Relaxed structures: amorphous Zr90Ge5Hf5 oxide

A learned potential made each cell by melting and quenching, and DFT then relaxed it at 0 K.

A cell of the glass, with its volume free (Ge2Hf2O68Zr30), relaxed in r2SCAN+rVV10:
102
Lattice="10.9342 0 0 0 10.9342 0 0 0 10.9342" pbc="T T T"
O 0.252 0.895 0.039
O 0.153 3.842 0.133
Zr 4.577 5.633 0.053
O 8.781 8.867 0.11
O 2.589 5.959 0.201
Zr 6.87 8.239 0.197
O 2.743 0.167 0.303
Zr 9.803 5.363 0.405
Zr 3.951 1.768 0.537
O 0.303 9.374 0.724
O 3.041 8.479 0.822
Zr 7.047 3.313 0.991
O 10.895 6.92 1.099
O 6.121 9.727 1.324
O 5.361 7.124 1.589
O 5.608 4.611 1.71
Zr 1.204 0.077 1.777
O 8.227 4.839 1.829
O 7.907 7.39 1.819
O 5.244 1.336 2.083
O 2.52 1.859 2.143
Zr 9.807 8.362 2.088
O 7.811 1.943 2.152
Zr 4.374 8.912 2.182
Zr 7.111 0.187 2.701
O 8.919 10.2 2.652
Zr 6.752 5.995 2.824
O 2.899 10.353 2.864
O 0.148 1.347 3.106
O 0.608 4.853 3.223
O 0.391 9.551 3.216
Zr 1.361 3.049 3.48
Zr 4.088 1.111 3.742
O 9.782 7.104 3.663
O 5.502 10.238 3.735
O 3.855 8.231 4.046
O 3.418 3.044 4.063
Zr 9.947 0.079 4.4
Ge 0.102 6.122 4.372
O 6.43 7.371 4.423
Zr 2.033 9.229 4.522
O 6.364 4.857 4.642
O 7.827 0.332 4.666
O 1.468 7.181 4.799
O 5.64 1.874 5.089
Zr 5.343 8.909 5.306
O 3.463 10.88 5.27
O 1.153 2.792 5.375
O 0.747 10.617 5.445
Zr 4.609 3.815 5.482
O 3.648 5.474 5.73
O 10.426 5.346 5.796
O 9.559 1.688 5.906
O 9.638 9.456 5.87
Zr 6.51 6.186 6.232
Zr 7.427 1.579 6.267
O 2.388 8.853 6.528
O 7.116 8.21 6.66
Zr 2.537 6.706 6.915
O 4.765 7.38 6.885
Zr 0.297 2.267 7.02
O 3.751 2.817 7.007
O 5.233 9.968 6.985
Ge 8.39 9.272 7.075
Zr 3.907 0.638 7.168
O 8.205 5.757 7.21
Zr 0.505 9.527 7.218
O 6.05 4.315 7.3
O 0.442 7.507 7.277
O 1.83 0.74 7.364
O 7.739 10.862 7.408
O 1.438 5.091 7.671
O 5.75 1.517 7.792
Zr 10.345 5.869 7.761
O 7.96 2.372 8.245
O 10.005 3.772 8.226
O 9.479 8.976 8.413
O 10.543 0.676 8.453
Zr 4.639 8.639 8.575
Hf 7.788 4.364 8.686
Hf 4.766 3.302 8.78
O 3.517 10.282 8.765
O 3.738 5.015 8.902
O 2.859 7.57 8.892
O 1.158 2.622 9.063
Zr 6.894 0.643 9.279
O 3.594 1.721 9.334
O 0.979 9.527 9.283
Zr 1.829 0.586 9.419
O 6.342 9.636 9.559
Zr 1.809 4.579 9.667
O 8.802 5.911 9.676
O 0.415 6.119 9.711
Zr 10.069 2.343 9.885
O 5.527 7.194 9.922
O 6.172 4.442 9.989
Zr 10.005 10.118 10.111
O 8.628 0.72 10.318
O 5.911 1.936 10.543
O 8.551 3.523 10.558
Zr 1.555 7.742 10.634
O 3.645 3.656 10.923

A cell of the glass, with its volume free (GeHf2O66Zr30), relaxed in r2SCAN+rVV10:
99
Lattice="10.6313 0 0 0 10.6313 0 0 0 10.6313" pbc="T T T"
O 3.299 0.161 0.026
O 5.769 0.89 0.312
O 3.984 3.628 0.293
O 10.589 3.896 0.333
O 7.996 4.76 0.348
O 1.26 9.258 0.256
O 10.008 0.792 0.513
O 6.399 6.728 0.654
O 3.026 7.388 0.925
Zr 1.903 3.903 0.969
Hf 5.984 4.833 1.042
O 4.874 9.073 1.031
O 1.954 1.82 1.176
O 8.72 7.765 1.242
Zr 4.218 1.706 1.272
Zr 2.885 9.395 1.677
O 7.983 10.199 1.696
Zr 6.756 8.536 1.767
O 8.121 2.18 1.973
Zr 9.168 3.912 1.961
Zr 10.447 7.051 1.992
O 1.458 5.559 2.088
O 4.585 5.406 2.44
Zr 9.56 0.602 2.546
O 5.398 2.81 2.528
O 7.207 4.597 2.655
O 2.809 3.31 2.782
O 1.363 8.1 2.796
O 3.582 0.495 2.883
O 10.629 2.539 2.886
Zr 3.049 6.589 2.911
O 0.941 0.055 2.99
O 9.513 5.679 2.985
O 3.711 8.464 3.423
O 6.039 9.744 3.417
O 7.291 7.561 3.548
Zr 1.718 1.821 3.731
O 9.55 9.259 3.688
Zr 7.05 2.466 3.79
O 8.281 0.834 4.135
Zr 4.272 3.845 4.134
O 8.676 3.58 4.371
Zr 7.441 5.736 4.47
Zr 0.754 9.169 4.468
O 3.447 5.632 4.735
Zr 7.644 9.552 4.68
Zr 4.453 10.001 4.669
O 6.087 4.09 4.843
O 5.567 1.372 4.906
O 1.148 4.483 4.968
O 3.136 2.464 5.223
O 2.334 10.258 5.232
O 0.914 7.278 5.335
O 0.571 1.79 5.676
Zr 10.136 3.902 5.727
O 8.97 5.711 5.805
O 6.148 6.512 5.894
O 5.985 9.664 6.045
O 3.697 8.187 6.171
O 8.32 8.269 6.154
Zr 2.117 5.831 6.282
O 8.113 0.197 6.502
O 0.102 9.476 6.474
Zr 5.822 1.312 6.931
Ge 5.01 7.24 6.939
Zr 9.934 7.245 6.864
Zr 2.487 1.969 7.112
O 7.084 2.83 7.09
O 3.814 0.307 7.172
Zr 9.917 0.724 7.166
O 0.292 5.391 7.217
Zr 2.295 9.344 7.245
O 2.258 4.019 7.432
O 3.917 5.969 7.619
O 9.982 2.847 7.686
O 4.383 2.63 7.875
O 1.297 7.565 7.909
Zr 7.546 9.232 7.867
O 1.296 0.424 8.131
O 5.784 8.089 8.283
O 6.342 0.204 8.566
O 8.892 7.783 8.557
Zr 7.603 3.811 8.741
O 9.079 5.181 8.808
O 9.094 10.51 8.815
Hf 0.36 4.206 8.91
Zr 3.862 4.284 8.89
O 3.245 8.775 8.988
O 1.709 2.61 9.364
O 5.843 4.649 9.442
O 8.018 2.333 9.817
O 2.106 5.251 9.805
Zr 4.981 9.723 9.756
Zr 1.801 7.454 9.938
Zr 8.347 6.725 10.22
O 7.078 9.103 10.163
Zr 1.189 0.712 10.289
Zr 7.883 0.492 10.484
O 10.578 6.707 10.59

A cell of the glass, with its volume free (Ge2HfO66Zr30), relaxed in r2SCAN+rVV10:
99
Lattice="10.5314 0 0 0 10.5314 0 0 0 10.5314" pbc="T T T"
Zr 6.085 3.266 0.12
O 2.703 6.39 0.135
O 9.124 10.343 0.112
Zr 3.912 8.214 0.356
O 5.653 7.269 0.504
Zr 0.763 10.013 0.527
O 9.988 4.934 0.628
Zr 0.609 6.764 0.624
Zr 6.909 9.617 0.65
Zr 8.809 1.701 0.822
O 4.568 2.092 0.997
O 2.235 3.753 0.952
O 7.74 3.362 1.402
O 2.377 0.652 1.514
O 0.132 2.015 1.557
O 1.797 8.411 1.555
O 5.383 4.482 1.688
Zr 3.533 5.191 1.698
Zr 8.206 5.505 1.755
O 9.473 7.19 1.809
O 4.969 9.493 1.864
O 7.429 0.643 2.112
Zr 0.484 3.985 2.253
O 7.391 8.593 2.321
O 1.477 5.819 2.387
O 3.935 7.141 2.506
O 10.446 10.073 2.525
Zr 4.919 0.922 2.604
O 6.768 6.087 2.974
Zr 1.365 0.994 3.22
O 9.458 4.798 3.231
O 6.027 2.417 3.441
Zr 5.762 7.9 3.406
Zr 9.183 8.672 3.419
O 3.662 4.467 3.592
Zr 2.303 7.92 3.64
O 1.37 3.01 3.826
O 3.458 1.34 3.86
O 9.374 2.342 3.934
Zr 5.767 4.39 3.929
Zr 7.709 1.393 4.072
O 0.315 7.823 4.343
O 2.024 9.895 4.287
O 5.683 10.347 4.377
O 8.503 10.134 4.594
O 7.291 7.946 4.761
O 5.404 6.195 5.039
O 4.045 8.494 5.038
O 7.455 4.399 5.114
O 2.46 6.486 5.062
Zr 2.719 3.814 5.263
Zr 9.538 3.925 5.322
Zr 3.693 0.063 5.509
O 4.813 3.372 5.623
O 9.35 6.055 5.648
O 0.898 4.648 5.971
O 7.397 1.421 6.077
Zr 0.645 6.725 6.056
Zr 6.954 9.696 6.136
O 2.603 1.936 6.181
Zr 7.439 6.385 6.189
O 10.264 2.217 6.494
Zr 4.294 6.886 6.595
O 8.444 8.571 6.807
O 5.117 0.008 7.027
O 3.421 4.896 7.047
O 6.05 7.893 7.129
O 2.279 10.15 7.123
O 8.815 3.956 7.316
O 5.97 5.398 7.501
O 2.341 7.15 7.492
O 0.247 8.331 7.45
Zr 1.216 1.507 7.643
Zr 5.082 3.554 7.581
Zr 8.525 1.869 7.735
O 9.956 0.365 8.081
Ge 1.831 8.751 8.09
O 7.347 0.009 8.188
O 8.291 6.43 8.187
O 6.685 2.902 8.55
Zr 9.12 9.088 8.584
O 1.969 3.216 8.695
Ge 5.628 0.445 8.768
O 4.326 1.702 8.823
O 4.331 6.914 8.815
Zr 2.596 5.277 8.881
Zr 9.187 4.827 9.072
O 0.574 5.735 9.092
Hf 6.378 6.798 9.162
O 9.148 2.711 9.596
O 4.332 4.176 9.649
O 1.407 0.897 9.668
O 2.455 9.084 9.673
O 7.62 8.327 9.785
O 5.188 9.601 9.812
O 0.045 8.366 10.022
O 7.361 5.216 10.233
O 6.645 1.138 10.351
Zr 2.861 2.168 10.351

A cell of the glass, with its volume free (Ge2Hf2O68Zr30), relaxed in r2SCAN+rVV10:
102
Lattice="10.8487 0 0 0 10.8487 0 0 0 10.8487" pbc="T T T"
O 2.099 4.003 0.022
O 7.67 10.395 0.093
O 4.432 0.313 0.153
O 1.823 0.29 0.254
O 5.04 6.043 0.302
O 1.036 6.79 0.297
Zr 2.925 5.81 0.409
O 4.795 2.906 0.531
Zr 8.879 3.333 0.488
Zr 2.959 2.069 0.611
O 7.408 4.652 1.096
O 3.188 7.811 1.18
Zr 0.072 0.688 1.305
O 7.087 2.069 1.484
O 9.27 7.555 1.456
Zr 3.04 9.881 1.454
O 6.731 7.728 1.554
Zr 8.037 9.271 1.734
O 1.331 2.268 2.02
Zr 5.768 3.838 2.043
O 9.8 4.888 2.044
Zr 0.109 6.613 2.044
O 3.832 5.066 2.121
O 9.606 2.31 2.255
Zr 7.918 6.161 2.33
Hf 4.877 7.249 2.336
O 1.165 9.981 2.4
O 9.466 10.677 2.419
O 3.441 0.909 2.488
O 4.546 9.284 2.62
O 1.345 5.176 2.844
O 6.867 10.574 2.785
O 6.075 5.646 3.089
Zr 0.199 3.491 3.261
Zr 7.983 1.336 3.385
O 4.565 3.264 3.716
O 0.249 7.647 3.723
O 8.621 8.789 3.771
O 7.216 3.332 3.941
O 3.712 6.886 4.009
Zr 3.044 4.901 4.099
O 6.062 7.982 4.088
Zr 10.542 9.751 4.086
O 8.654 6.085 4.191
Zr 2.722 1.329 4.292
Zr 5.513 10.045 4.251
O 0.722 0.846 4.487
O 1.871 3.209 4.483
O 6.254 1.121 4.707
O 9.11 0.608 4.968
Ge 5.612 2.715 5.067
O 9.912 3.308 5.075
O 3.679 10.504 5.056
O 1.405 9.164 5.303
Zr 8.261 4.604 5.55
Zr 5.156 6.877 5.516
O 1.703 5.678 5.605
Zr 8.132 8.006 5.59
Hf 0.49 7.28 5.72
O 4.046 2.187 5.87
O 4.189 5.12 5.86
O 9.927 8.86 5.908
O 6.55 9.442 5.936
O 6.966 6.264 6.143
Zr 10.528 1.474 6.183
O 6.497 3.507 6.365
O 9.6 6.404 6.509
O 4.279 8.123 6.815
Zr 2.632 9.573 6.807
O 1.715 0.734 6.991
O 1.754 7.628 7.29
Zr 2.864 5.652 7.426
O 8.488 4.309 7.574
O 9.9 0.13 7.832
Zr 3.554 1.861 7.807
O 7.826 8.501 7.85
Zr 5.837 9.465 7.849
O 4.179 10.725 7.77
O 0.037 2.484 7.92
O 2.495 3.819 7.884
Zr 6.62 3.898 8.405
O 5.02 5.356 8.374
O 0.571 5.688 8.45
Zr 9.25 6.041 8.546
O 6.903 0.083 8.721
O 5.256 2.346 8.749
O 1.697 9.607 8.803
Zr 0.7 0.571 9.1
Zr 8.731 9.865 9.065
O 9.947 7.898 9.206
Zr 0.76 3.747 9.273
O 2.922 6.546 9.347
Zr 1.109 7.704 9.277
O 2.284 1.926 9.435
O 7.308 5.818 9.371
O 5.52 8.216 9.394
Ge 5.671 6.519 9.583
O 7.564 2.775 9.854
O 9.79 4.63 10.033
O 10.303 10.379 10.432
Zr 6.201 1.166 10.526
O 10.604 2.15 10.56

A cell of the glass, with its volume free (GeHf2O66Zr30), relaxed in r2SCAN+rVV10:
99
Lattice="10.6557 0 0 0 10.6557 0 0 0 10.6557" pbc="T T T"
O 2.148 1.27 0.018
O 9.162 5.402 0.106
O 2.651 5.067 0.375
Zr 5.703 1.33 0.52
O 9.714 1.454 0.531
O 0.446 3.737 0.765
O 0.68 6.681 0.877
Zr 4.612 4.775 0.974
O 9.342 9.647 1.029
O 7.89 7.334 1.074
Zr 5.984 8.249 1.147
O 4.797 10.289 1.231
Zr 0.451 8.625 1.33
O 7.606 3.829 1.431
Zr 0.886 1.814 1.603
O 2.309 9.328 1.688
O 5.805 6.21 1.827
O 7.164 1.22 1.922
O 5.107 2.909 2.012
Zr 1.424 5.162 2.163
Zr 8.094 5.696 2.198
O 2.715 1.335 2.466
Zr 8.753 0.157 2.631
O 7.073 9.391 2.615
O 3.402 4.758 2.676
O 0.209 0.341 2.871
Zr 3.659 10.22 3.038
O 10.016 5.18 3.063
O 4.661 8.412 3.215
O 9.086 2.336 3.344
Zr 6.905 2.795 3.266
O 1.258 3.274 3.27
O 10.634 8.511 3.339
Zr 3.487 2.854 3.546
O 1.618 6.512 3.786
O 4.751 0.931 3.943
O 7.261 4.742 3.871
O 8.272 7.185 3.925
Zr 6.838 8.622 4.442
Zr 10.189 6.833 4.511
Zr 3.462 7.181 4.497
O 5.309 3.333 4.596
Zr 10.177 3.443 4.637
O 8.867 10.094 4.647
O 2.529 9.516 4.68
O 7.151 1.625 4.899
Zr 0.342 9.926 4.886
O 3.642 5.236 5.125
O 5.604 7.085 5.056
Zr 5.843 5.141 5.373
O 3.177 2.407 5.465
O 0.004 1.189 5.568
O 9.57 5.229 5.668
Zr 5.24 1.538 5.879
O 6.54 9.94 5.86
O 10.52 8.027 6.069
O 1.03 3.752 6.171
Zr 8.298 0.749 6.382
O 3.121 7.717 6.382
O 9.152 2.835 6.464
Hf 2.992 4.04 6.654
O 6.951 4.247 6.71
Ge 2.941 9.507 6.681
O 4.282 10.591 6.768
O 1.201 9.829 6.874
O 6.593 1.329 7.394
Hf 0.377 2.154 7.4
O 4.597 5.417 7.363
O 4.518 2.889 7.545
Zr 8.893 4.678 7.531
O 2.134 1.402 7.809
O 5.444 8.193 7.826
O 8.066 9.908 7.83
Zr 0.691 8.174 8.175
Zr 6.096 10.021 8.181
O 9.76 0.947 8.314
O 7.461 5.972 8.379
O 10.153 6.252 8.449
O 2.93 8.994 8.467
O 2.28 3.957 8.631
Zr 5.918 4.234 8.556
Zr 4.104 7.07 8.613
O 1.977 6.658 8.726
O 10.324 3.66 8.809
O 7.746 3.486 9.122
Zr 3.231 2.165 9.194
O 9.63 8.566 9.201
O 4.497 0.465 9.491
Zr 0.917 5.179 9.714
Zr 8.372 7.087 9.717
O 5.196 5.675 9.846
Zr 8.918 10.47 9.751
O 7.131 0.726 9.953
O 6.939 8.775 9.992
O 1.091 9.276 10.095
O 4.96 3.098 10.175
Zr 3.077 9.766 10.409
Zr 9.006 3.35 10.647
O 4.244 8.069 10.562

A cell of the glass, with its volume free (Ge2HfO66Zr30), relaxed in r2SCAN+rVV10:
99
Lattice="10.7399 0 0 0 10.7399 0 0 0 10.7399" pbc="T T T"
Zr 7.075 8.284 0.012
O 0.912 0.481 0.196
O 5.475 2.247 0.24
O 4.438 7.598 0.389
O 9.149 2.941 0.482
Zr 2.328 7.211 0.669
O 5.971 9.874 0.665
O 0.764 8.587 0.814
O 3.427 10.33 0.881
O 8.749 8.765 1.049
Zr 5.398 5.666 1.233
O 1.052 5.816 1.212
O 7.507 1.446 1.631
O 8.867 5.435 1.71
Zr 9.984 7.026 1.726
O 0.604 2.67 1.883
Zr 1.632 10.281 1.865
Zr 2.147 4.034 1.97
O 6.331 7.586 2.007
O 3.448 5.877 2.086
Zr 4.703 9.194 2.123
O 10.087 10.595 2.094
Zr 9.413 1.989 2.344
O 3.839 3.092 2.44
O 6.372 4.371 2.443
Zr 5.65 2.189 2.473
O 2.751 8.45 2.527
O 4.982 0.252 3.12
O 0.471 7.215 3.343
O 8.831 7.894 3.399
O 1.85 0.545 3.527
Ge 9.129 9.854 3.526
Ge 6.986 7.964 3.616
O 9.272 3.3 3.818
O 1.438 4.806 3.764
O 7.273 9.696 3.84
Zr 2.357 6.702 3.919
O 8.885 0.825 3.974
O 5.047 8.321 4.048
O 6.746 2.508 4.194
Zr 7.585 4.53 4.263
O 6.877 6.519 4.558
O 9.401 5.576 4.834
O 10.288 9.455 4.756
O 3.667 5.637 5.128
Zr 5.199 10.363 5.135
Zr 0.135 3.862 5.183
Zr 10.201 7.462 5.176
Zr 2.265 0.957 5.38
O 4.218 1.646 5.466
O 2.091 2.994 5.539
O 1.551 7.662 5.53
Zr 8.191 1.651 5.633
O 5.912 4.663 5.72
Zr 5.216 6.782 5.892
O 3.426 9.888 5.854
O 10.393 1.937 5.975
Zr 4.048 3.603 6.116
O 8.17 3.589 6.248
O 6.548 0.541 6.284
O 6.027 8.749 6.313
O 8.808 8.108 6.675
O 0.346 4.836 6.81
O 1.356 10.594 6.826
O 8.765 0.272 7.102
O 3.677 7.363 7.173
Zr 2.078 8.711 7.346
Zr 6.981 4.467 7.646
Zr 7.224 9.731 7.608
Zr 10.586 0.736 7.751
O 5.321 3.217 7.797
O 5.855 6.191 7.752
O 3.048 4.14 7.884
O 0.738 7.074 7.866
O 8.508 5.693 8.38
Zr 9.586 7.427 8.401
O 0.798 2.301 8.508
Zr 1.329 5.026 8.487
O 0.151 9.44 8.717
O 3.697 1.19 9.033
Zr 4.458 7.016 9.029
O 5.822 8.656 9.037
O 6.54 0.402 9.093
O 3.213 8.992 9.059
O 8.398 8.979 9.26
O 7.467 3.528 9.423
Zr 4.094 3.077 9.513
O 2.516 6.397 9.586
O 9.39 0.906 9.74
O 10.625 4.434 9.766
Zr 4.553 10.367 9.817
O 4.708 5.002 10.233
Hf 7.415 1.745 10.345
Zr 0.374 2.468 10.43
Zr 8.749 4.955 10.434
O 9.719 6.869 10.378
Zr 10.059 9.836 10.533
O 2.284 3.442 10.61
O 6.916 6.264 10.621
